Relaxed crystal structures

BiSc4Te3 (P-3m1), relaxed in r2SCAN+rVV10:
{"group": "P-3m1", "cell": {"a": 4.148, "c": 13.731}, "sites": [["Bi", "1a", 0, 0, 0], ["Te", "1b", 0, 0, 0.5], ["Te", "2d", "1/3", "2/3", 0.7474], ["Sc", "2d", "1/3", "2/3", 0.1225], ["Sc", "2d", "1/3", "2/3", 0.3812]]}

Sc5GaTe4 (R-3m), relaxed in r2SCAN+rVV10:
{"group": "R-3m", "cell": {"a": 4.063, "c": 51.459}, "sites": [["Sc", "3a", 0, 0, 0], ["Sc", "6c", 0, 0, 0.0677], ["Sc", "6c", 0, 0, 0.1382], ["Ga", "3b", 0, 0, 0.5], ["Te", "6c", 0, 0, 0.7684], ["Te", "6c", 0, 0, 0.3671]]}
